Relaxed crystal structures

MoSi8As7S8 (P1), relaxed in r2SCAN+rVV10:
{"group": "P1", "cell": {"a": 7.342, "b": 8.232, "c": 9.657, "alpha": 69.33, "beta": 104.09, "gamma": 98.53}, "sites": [["Si", "1a", 0.4447, 0.8157, 0.3142], ["Si", "1a", 0.071, 0.6979, 0.1841], ["Si", "1a", 0.9498, 0.271, 0.8465], ["Si", "1a", 0.555, 0.1559, 0.7313], ["Si", "1a", 0.1875, 0.0338, 0.6023], ["Si", "1a", 0.8072, 0.908, 0.4622], ["Si", "1a", 0.6966, 0.5602, 0.0858], ["Si", "1a", 0.3197, 0.4186, 0.9598], ["Mo", "1a", 0.3301, 0.8324, 0.042], ["As", "1a", 0.1815, 0.7095, 0.4368], ["As", "1a", 0.8179, 0.2306, 0.6098], ["As", "1a", 0.685, 0.2046, 0.9665], ["As", "1a", 0.0846, 0.0084, 0.3573], ["As", "1a", 0.9175, 0.93, 0.7119], ["As", "1a", 0.5887, 0.5068, 0.8475], ["As", "1a", 0.4153, 0.5024, 0.1756], ["S", "1a", 0.6848, 0.6606, 0.4507], ["S", "1a", 0.8035, 0.8214, 0.073], ["S", "1a", 0.2063, 0.1441, 0.9839], ["S", "1a", 0.3107, 0.2909, 0.5936], ["S", "1a", 0.4246, 0.8914, 0.7642], ["S", "1a", 0.5701, 0.0616, 0.3475], ["S", "1a", 0.9487, 0.432, 0.21], ["S", "1a", 0.0648, 0.5321, 0.8178]]}

FeSi8As7S8 (P1), relaxed in r2SCAN+rVV10:
{"group": "P1", "cell": {"a": 7.35, "b": 8.419, "c": 9.552, "alpha": 69.8, "beta": 104.7, "gamma": 100.1}, "sites": [["Si", "1a", 0.4447, 0.8157, 0.3142], ["Si", "1a", 0.0771, 0.7336, 0.1795], ["Si", "1a", 0.9435, 0.3244, 0.836], ["Si", "1a", 0.5438, 0.1892, 0.7394], ["Si", "1a", 0.1768, 0.0533, 0.618], ["Si", "1a", 0.8078, 0.9301, 0.4535], ["Si", "1a", 0.6996, 0.5977, 0.0814], ["Si", "1a", 0.3131, 0.4569, 0.9544], ["Fe", "1a", 0.3408, 0.8058, 0.0593], ["As", "1a", 0.1842, 0.7268, 0.4402], ["As", "1a", 0.7957, 0.258, 0.6046], ["As", "1a", 0.6865, 0.2607, 0.9629], ["As", "1a", 0.1029, 0.02, 0.3718], ["As", "1a", 0.8882, 0.9648, 0.7023], ["As", "1a", 0.5819, 0.5497, 0.8388], ["As", "1a", 0.4308, 0.5073, 0.1888], ["S", "1a", 0.6894, 0.6798, 0.452], ["S", "1a", 0.8154, 0.8555, 0.0725], ["S", "1a", 0.1885, 0.1979, 0.9754], ["S", "1a", 0.2978, 0.3103, 0.5962], ["S", "1a", 0.4101, 0.9242, 0.7931], ["S", "1a", 0.5691, 0.0676, 0.3183], ["S", "1a", 0.9516, 0.4731, 0.1998], ["S", "1a", 0.0668, 0.5819, 0.8066]]}

WSi8As7S8 (P1), relaxed in r2SCAN+rVV10:
{"group": "P1", "cell": {"a": 7.364, "b": 8.242, "c": 9.64, "alpha": 68.79, "beta": 104.44, "gamma": 98.29}, "sites": [["Si", "1a", 0.4447, 0.8157, 0.3142], ["Si", "1a", 0.0681, 0.6981, 0.1841], ["Si", "1a", 0.95, 0.2653, 0.8486], ["Si", "1a", 0.5536, 0.1523, 0.7371], ["Si", "1a", 0.1851, 0.0307, 0.6066], ["Si", "1a", 0.8067, 0.9039, 0.4655], ["Si", "1a", 0.6961, 0.5571, 0.0879], ["Si", "1a", 0.3214, 0.4131, 0.9606], ["W", "1a", 0.3248, 0.8279, 0.0451], ["As", "1a", 0.1834, 0.7079, 0.4384], ["As", "1a", 0.8125, 0.2242, 0.6126], ["As", "1a", 0.689, 0.2022, 0.9714], ["As", "1a", 0.0831, 0.0059, 0.3606], ["As", "1a", 0.9174, 0.9241, 0.7169], ["As", "1a", 0.5891, 0.5049, 0.8483], ["As", "1a", 0.4141, 0.5003, 0.1751], ["S", "1a", 0.6851, 0.6578, 0.4533], ["S", "1a", 0.7976, 0.8187, 0.075], ["S", "1a", 0.2088, 0.1365, 0.987], ["S", "1a", 0.3078, 0.2875, 0.5969], ["S", "1a", 0.4218, 0.8873, 0.7752], ["S", "1a", 0.5692, 0.0593, 0.3503], ["S", "1a", 0.9499, 0.4305, 0.2134], ["S", "1a", 0.0649, 0.5258, 0.8173]]}

MnSi8As7S8 (P1), relaxed in r2SCAN+rVV10:
{"group": "P1", "cell": {"a": 7.345, "b": 8.443, "c": 9.649, "alpha": 69.15, "beta": 104.32, "gamma": 100.3}, "sites": [["Si", "1a", 0.4447, 0.8157, 0.3142], ["Si", "1a", 0.0685, 0.7159, 0.1769], ["Si", "1a", 0.9486, 0.2984, 0.8369], ["Si", "1a", 0.5511, 0.1697, 0.7316], ["Si", "1a", 0.1824, 0.0406, 0.6077], ["Si", "1a", 0.8066, 0.9171, 0.4574], ["Si", "1a", 0.697, 0.5675, 0.0794], ["Si", "1a", 0.3176, 0.4293, 0.9544], ["Mn", "1a", 0.352, 0.7953, 0.0502], ["As", "1a", 0.1757, 0.7187, 0.4321], ["As", "1a", 0.8101, 0.2426, 0.6039], ["As", "1a", 0.6855, 0.2293, 0.9598], ["As", "1a", 0.0939, 0.0121, 0.3623], ["As", "1a", 0.901, 0.9478, 0.7046], ["As", "1a", 0.5877, 0.5214, 0.8392], ["As", "1a", 0.4266, 0.4817, 0.1827], ["S", "1a", 0.6826, 0.6705, 0.4493], ["S", "1a", 0.8014, 0.8291, 0.067], ["S", "1a", 0.1924, 0.1695, 0.9728], ["S", "1a", 0.3081, 0.2956, 0.5908], ["S", "1a", 0.4166, 0.906, 0.7736], ["S", "1a", 0.5714, 0.0617, 0.3333], ["S", "1a", 0.9539, 0.4528, 0.2005], ["S", "1a", 0.0719, 0.5552, 0.809]]}

CrSi8As7S8 (P1), relaxed in r2SCAN+rVV10:
{"group": "P1", "cell": {"a": 7.344, "b": 8.204, "c": 9.662, "alpha": 69.34, "beta": 103.49, "gamma": 98.76}, "sites": [["Si", "1a", 0.4447, 0.8157, 0.3142], ["Si", "1a", 0.0631, 0.6961, 0.1833], ["Si", "1a", 0.9446, 0.2673, 0.8514], ["Si", "1a", 0.5481, 0.1528, 0.7386], ["Si", "1a", 0.1817, 0.0283, 0.611], ["Si", "1a", 0.8038, 0.9064, 0.4649], ["Si", "1a", 0.6877, 0.5606, 0.0878], ["Si", "1a", 0.3131, 0.4165, 0.9626], ["Cr", "1a", 0.326, 0.8297, 0.046], ["As", "1a", 0.1781, 0.7076, 0.4347], ["As", "1a", 0.8114, 0.227, 0.6157], ["As", "1a", 0.6786, 0.2036, 0.9715], ["As", "1a", 0.0864, 0.007, 0.3646], ["As", "1a", 0.9056, 0.9249, 0.7147], ["As", "1a", 0.5841, 0.5062, 0.8507], ["As", "1a", 0.4046, 0.5039, 0.1763], ["S", "1a", 0.6805, 0.6588, 0.451], ["S", "1a", 0.7992, 0.8222, 0.0754], ["S", "1a", 0.1991, 0.1405, 0.9887], ["S", "1a", 0.3055, 0.287, 0.6009], ["S", "1a", 0.4147, 0.8869, 0.7756], ["S", "1a", 0.5694, 0.0613, 0.3506], ["S", "1a", 0.9363, 0.4299, 0.212], ["S", "1a", 0.0613, 0.53, 0.8189]]}

VSi7As8S8 (P1), relaxed in r2SCAN+rVV10:
{"group": "P1", "cell": {"a": 7.326, "b": 8.332, "c": 9.766, "alpha": 73.72, "beta": 103.24, "gamma": 98.32}, "sites": [["V", "1a", 0.4503, 0.7875, 0.3069], ["Si", "1a", 0.0684, 0.6923, 0.1793], ["Si", "1a", 0.9444, 0.3157, 0.8139], ["Si", "1a", 0.5554, 0.1851, 0.686], ["Si", "1a", 0.1937, 0.0593, 0.5688], ["Si", "1a", 0.804, 0.9256, 0.4371], ["Si", "1a", 0.704, 0.5722, 0.0637], ["Si", "1a", 0.3046, 0.439, 0.9366], ["As", "1a", 0.3255, 0.7837, 0.0523], ["As", "1a", 0.1745, 0.7196, 0.4224], ["As", "1a", 0.8282, 0.2693, 0.5775], ["As", "1a", 0.6728, 0.2316, 0.9229], ["As", "1a", 0.0812, 0.011, 0.3335], ["As", "1a", 0.9181, 0.9768, 0.6736], ["As", "1a", 0.5778, 0.5224, 0.8292], ["As", "1a", 0.4307, 0.4963, 0.1714], ["S", "1a", 0.705, 0.6681, 0.451], ["S", "1a", 0.8233, 0.824, 0.0626], ["S", "1a", 0.1858, 0.1859, 0.9422], ["S", "1a", 0.3113, 0.3132, 0.5633], ["S", "1a", 0.439, 0.9319, 0.6909], ["S", "1a", 0.5613, 0.0509, 0.3078], ["S", "1a", 0.9464, 0.4393, 0.1822], ["S", "1a", 0.0645, 0.5686, 0.8084]]}

RuSi8As8S7 (P1), relaxed in r2SCAN+rVV10:
{"group": "P1", "cell": {"a": 7.222, "b": 8.433, "c": 9.406, "alpha": 69.2, "beta": 103.85, "gamma": 94.66}, "sites": [["Si", "1a", 0.4447, 0.8157, 0.3142], ["Si", "1a", 0.036, 0.7141, 0.1639], ["Si", "1a", 0.936, 0.3736, 0.7184], ["Si", "1a", 0.5591, 0.2165, 0.6407], ["Si", "1a", 0.2035, 0.0846, 0.5273], ["Si", "1a", 0.8246, 0.9344, 0.4155], ["Si", "1a", 0.6933, 0.623, -0.0111], ["Si", "1a", 0.192, 0.5503, 0.8421], ["As", "1a", 0.3067, 0.826, 0.0563], ["As", "1a", 0.1572, 0.7371, 0.422], ["As", "1a", 0.8134, 0.2641, 0.5109], ["As", "1a", 0.6959, 0.284, 0.8673], ["As", "1a", 0.0734, 0.0446, 0.2804], ["As", "1a", 0.9696, 0.9781, 0.6737], ["As", "1a", 0.6417, 0.5972, 0.7411], ["As", "1a", 0.405, 0.5421, 0.0831], ["Ru", "1a", 0.9379, 0.6748, 0.6329], ["S", "1a", 0.7897, 0.8623, 0.0166], ["S", "1a", 0.2142, 0.2891, 0.8701], ["S", "1a", 0.2996, 0.3423, 0.4866], ["S", "1a", 0.4604, 0.9588, 0.6825], ["S", "1a", 0.552, 0.0611, 0.3069], ["S", "1a", 0.94, 0.4737, 0.1448], ["S", "1a", -0.2923, 0.6745, 0.393]]}

CuSi8As8S7 (P1), relaxed in r2SCAN+rVV10:
{"group": "P1", "cell": {"a": 7.25, "b": 8.168, "c": 9.762, "alpha": 71.17, "beta": 103.86, "gamma": 97.38}, "sites": [["Si", "1a", 0.4447, 0.8157, 0.3142], ["Si", "1a", 0.0287, 0.7393, 0.154], ["Si", "1a", 0.9039, 0.3896, 0.7684], ["Si", "1a", 0.5077, 0.2634, 0.6395], ["Si", "1a", 0.154, 0.1379, 0.5079], ["Si", "1a", 0.7803, 0.9936, 0.3805], ["Si", "1a", 0.664, 0.6219, 0.0209], ["Si", "1a", 0.2719, 0.4991, 0.8881], ["As", "1a", 0.3107, 0.8188, 0.0587], ["As", "1a", 0.1145, 0.7784, 0.3942], ["As", "1a", 0.7705, 0.3722, 0.5237], ["As", "1a", 0.6349, 0.2917, 0.881], ["As", "1a", 0.0521, 0.0917, 0.2718], ["As", "1a", 0.8778, 1.0616, 0.6097], ["As", "1a", 0.5432, 0.5969, 0.7763], ["As", "1a", 0.3952, 0.515, 0.132], ["Cu", "1a", 0.7499, 0.6978, 0.4157], ["S", "1a", 0.7796, 0.8784, 0.0208], ["S", "1a", 0.1519, 0.2453, 0.8818], ["S", "1a", 0.2599, 0.3974, 0.5053], ["S", "1a", 0.4014, 1.0038, 0.647], ["S", "1a", 0.5121, 0.097, 0.2679], ["S", "1a", 0.9119, 0.483, 0.1502], ["S", "1a", 0.0223, 0.6437, 0.7739]]}

NiSi8As8S7 (P1), relaxed in r2SCAN+rVV10:
{"group": "P1", "cell": {"a": 7.188, "b": 8.142, "c": 9.849, "alpha": 70.82, "beta": 103.33, "gamma": 97.41}, "sites": [["Si", "1a", 0.4447, 0.8157, 0.3142], ["Si", "1a", 0.0013, 0.7465, 0.1474], ["Si", "1a", 0.8796, 0.3998, 0.7619], ["Si", "1a", 0.4812, 0.2716, 0.6358], ["Si", "1a", 0.1291, 0.1452, 0.5038], ["Si", "1a", 0.7543, 0.9942, 0.385], ["Si", "1a", 0.6417, 0.6296, 0.0116], ["Si", "1a", 0.2477, 0.5087, 0.8827], ["As", "1a", 0.2953, 0.823, 0.065], ["As", "1a", 0.0703, 0.7827, 0.3832], ["As", "1a", 0.7457, 0.3851, 0.5192], ["As", "1a", 0.608, 0.2992, 0.8745], ["As", "1a", 0.0256, 0.0995, 0.2704], ["As", "1a", 0.8519, 1.074, 0.6075], ["As", "1a", 0.5202, 0.6067, 0.7697], ["As", "1a", 0.3728, 0.5186, 0.1253], ["Ni", "1a", 0.7376, 0.711, 0.4172], ["S", "1a", 0.7581, 0.8881, 0.0073], ["S", "1a", 0.1275, 0.2539, 0.8765], ["S", "1a", 0.2353, 0.4067, 0.4983], ["S", "1a", 0.3748, 1.0102, 0.6456], ["S", "1a", 0.4828, 0.0975, 0.2692], ["S", "1a", 0.8893, 0.4894, 0.1408], ["S", "1a", -0.0014, 0.6549, 0.7675]]}
